Relaxed structures from a DFT study of CH3NH adsorbed on Si-terminated Mo3Si(110)

They can include metastable forms and reference structures, such as a clean host or a free molecule. Learned potentials proposed many of the starting structures, and made any amorphous part.

A slab (CH4Mo48NSi24), relaxed in rev-vdW-DF2 with the first 32 atoms held:
78
Lattice="11.9807 0 0 -3.9936 11.2955 0 0 0 22.5" pbc="T T F"
Si 5.99 0 6
Si 9.984 1.412 6
Si 1.997 2.824 6
Si 5.99 4.236 6
Si -1.997 5.648 6
Si 1.997 7.06 6
Si 5.99 8.472 6
Si -1.997 9.884 6
Mo 0.499 0.706 6.865
Mo 3.494 0.706 6.865
Mo -0.499 3.53 6.865
Mo 8.486 3.53 6.865
Mo 4.493 6.354 6.865
Mo 7.488 6.354 6.865
Mo 0.499 9.178 6.865
Mo 3.494 9.178 6.865
Mo 7.987 0.706 7.729
Mo 5.99 2.118 7.729
Mo 3.994 3.53 7.729
Mo 1.997 4.942 7.729
Mo 0 6.354 7.729
Mo -1.997 7.766 7.729
Mo 7.987 9.178 7.729
Mo 5.99 10.589 7.729
Mo 1.498 2.118 8.594
Mo 10.483 2.118 8.594
Mo 6.489 4.942 8.594
Mo 9.485 4.942 8.594
Mo 2.496 7.766 8.594
Mo 5.491 7.766 8.594
Mo -1.498 10.589 8.594
Mo 1.498 10.589 8.594
Si 0 0.007 9.444
Si 3.994 1.4 9.43
Si 7.995 2.833 9.435
Si -0.007 4.221 9.436
Si 4.002 5.661 9.433
Si 7.984 7.051 9.435
Si 0.009 8.489 9.447
Si 3.982 9.871 9.442
Mo 9.437 0.616 10.325
Mo 6.548 0.787 10.321
Mo 5.432 3.443 10.32
Mo 2.558 3.62 10.318
Mo 1.438 6.272 10.317
Mo -1.43 6.436 10.311
Mo -2.556 9.114 10.342
Mo 6.535 9.261 10.312
Mo 2.017 0.727 11.112
Mo 0.008 2.12 11.159
Mo 9.984 3.526 11.161
Mo 7.983 4.93 11.153
Mo 5.98 6.344 11.155
Mo 3.993 7.759 11.162
Mo 1.995 9.174 11.169
Mo 0.003 10.597 11.177
Mo 8.412 7.65 12.03
Mo 4.451 2.052 12.11
Mo 7.54 2.184 12.104
Mo 0.456 4.88 12.1
Mo 3.541 5.008 12.104
Mo -0.47 7.819 12.126
Mo 4.456 10.511 12.11
Mo 7.574 10.725 12.114
Si 6.051 0.062 12.693
Si 9.942 1.347 12.702
Si 2.046 2.882 12.685
Si 5.944 4.167 12.69
Si -1.954 5.706 12.681
Si 1.946 6.998 12.691
Si 6.056 8.544 12.687
Si -1.991 9.826 12.74
N -3.079 10.582 14.004
H 1.186 0.254 14.214
H 8.271 8.828 14.989
C -3.489 9.877 15.233
H 7.58 10.334 15.645
H -2.688 9.905 15.989

A slab (CH4Mo48NSi24), relaxed in rev-vdW-DF2 with the first 32 atoms held:
78
Lattice="11.9807 0 0 -3.9936 11.2955 0 0 0 22.5" pbc="T T F"
Si 5.99 0 6
Si 9.984 1.412 6
Si 1.997 2.824 6
Si 5.99 4.236 6
Si -1.997 5.648 6
Si 1.997 7.06 6
Si 5.99 8.472 6
Si -1.997 9.884 6
Mo 0.499 0.706 6.865
Mo 3.494 0.706 6.865
Mo -0.499 3.53 6.865
Mo 8.486 3.53 6.865
Mo 4.493 6.354 6.865
Mo 7.488 6.354 6.865
Mo 0.499 9.178 6.865
Mo 3.494 9.178 6.865
Mo 7.987 0.706 7.729
Mo 5.99 2.118 7.729
Mo 3.994 3.53 7.729
Mo 1.997 4.942 7.729
Mo 0 6.354 7.729
Mo -1.997 7.766 7.729
Mo 7.987 9.178 7.729
Mo 5.99 10.589 7.729
Mo 1.498 2.118 8.594
Mo 10.483 2.118 8.594
Mo 6.489 4.942 8.594
Mo 9.485 4.942 8.594
Mo 2.496 7.766 8.594
Mo 5.491 7.766 8.594
Mo -1.498 10.589 8.594
Mo 1.498 10.589 8.594
Si 0.001 0.006 9.443
Si 3.992 1.398 9.434
Si 7.995 2.832 9.435
Si -0.006 4.221 9.435
Si 4.003 5.662 9.431
Si 7.984 7.055 9.432
Si 0.008 8.492 9.448
Si 3.983 9.872 9.441
Mo 9.439 0.615 10.326
Mo 6.549 0.786 10.322
Mo 5.432 3.441 10.319
Mo 2.559 3.622 10.311
Mo 1.44 6.272 10.316
Mo -1.428 6.434 10.309
Mo -2.556 9.114 10.349
Mo 6.537 9.265 10.317
Mo 2.014 0.723 11.126
Mo 5.978 6.343 11.15
Mo 0.008 2.12 11.156
Mo 9.985 3.524 11.159
Mo 7.983 4.928 11.151
Mo 3.994 7.761 11.161
Mo 1.997 9.176 11.169
Mo 0.007 10.601 11.185
Mo 8.394 7.625 12.014
Mo 4.453 2.057 12.113
Mo 7.543 2.184 12.104
Mo 0.454 4.881 12.101
Mo 3.543 5.012 12.102
Mo -0.469 7.817 12.119
Mo 4.458 10.508 12.112
Mo 7.585 10.727 12.125
Si 6.058 0.065 12.695
Si 9.946 1.347 12.703
Si 2.05 2.896 12.671
Si 5.945 4.168 12.687
Si -1.954 5.705 12.682
Si 1.946 6.998 12.689
Si 6.059 8.54 12.696
Si -1.986 9.836 12.738
N -3.164 10.371 14.046
H 1.547 1.005 14.51
H 8.423 9.552 14.521
C 1.101 0.145 15.027
H 0.161 0.469 15.497
H -2.192 11.095 15.804

A slab (CH4Mo48NSi24), relaxed in rev-vdW-DF2 with the first 32 atoms held:
78
Lattice="11.9807 0 0 -3.9936 11.2955 0 0 0 22.5" pbc="T T F"
Si 5.99 0 6
Si 9.984 1.412 6
Si 1.997 2.824 6
Si 5.99 4.236 6
Si -1.997 5.648 6
Si 1.997 7.06 6
Si 5.99 8.472 6
Si -1.997 9.884 6
Mo 0.499 0.706 6.865
Mo 3.494 0.706 6.865
Mo -0.499 3.53 6.865
Mo 8.486 3.53 6.865
Mo 4.493 6.354 6.865
Mo 7.488 6.354 6.865
Mo 0.499 9.178 6.865
Mo 3.494 9.178 6.865
Mo 7.987 0.706 7.729
Mo 5.99 2.118 7.729
Mo 3.994 3.53 7.729
Mo 1.997 4.942 7.729
Mo 0 6.354 7.729
Mo -1.997 7.766 7.729
Mo 7.987 9.178 7.729
Mo 5.99 10.589 7.729
Mo 1.498 2.118 8.594
Mo 10.483 2.118 8.594
Mo 6.489 4.942 8.594
Mo 9.485 4.942 8.594
Mo 2.496 7.766 8.594
Mo 5.491 7.766 8.594
Mo -1.498 10.589 8.594
Mo 1.498 10.589 8.594
Si 0.013 0.014 9.447
Si 3.982 1.409 9.43
Si 7.997 2.836 9.433
Si -0.007 4.22 9.442
Si 3.999 5.659 9.435
Si 7.98 7.054 9.435
Si 0.006 8.474 9.444
Si 3.982 9.872 9.436
Mo 9.428 0.622 10.317
Mo 6.554 0.794 10.318
Mo 5.429 3.445 10.32
Mo 2.553 3.612 10.321
Mo 1.429 6.278 10.325
Mo -1.434 6.424 10.312
Mo -2.536 9.1 10.342
Mo 6.545 9.268 10.311
Mo 0.013 10.615 11.112
Mo 2.003 0.711 11.177
Mo -0.002 2.115 11.169
Mo 9.978 3.527 11.162
Mo 7.981 4.928 11.155
Mo 5.981 6.346 11.153
Mo 3.99 7.764 11.161
Mo 1.996 9.186 11.159
Mo 8.402 7.657 12.03
Mo 4.445 2.057 12.11
Mo 7.535 2.184 12.104
Mo 0.437 4.881 12.11
Mo 3.539 5.013 12.104
Mo -0.4 7.893 12.114
Mo 4.449 10.528 12.101
Mo 7.528 10.634 12.126
Si 6.028 0.066 12.685
Si 9.943 1.343 12.691
Si 2.035 2.902 12.693
Si 5.941 4.169 12.69
Si -1.95 5.734 12.687
Si 1.95 6.999 12.702
Si 6.03 8.531 12.68
Si -2.053 9.87 12.74
N -0.978 9.096 14.004
H -0.157 9.675 14.215
H -2.414 7.905 14.985
C -1.509 8.477 15.233
H -0.769 7.782 15.655
H -1.767 9.242 15.982
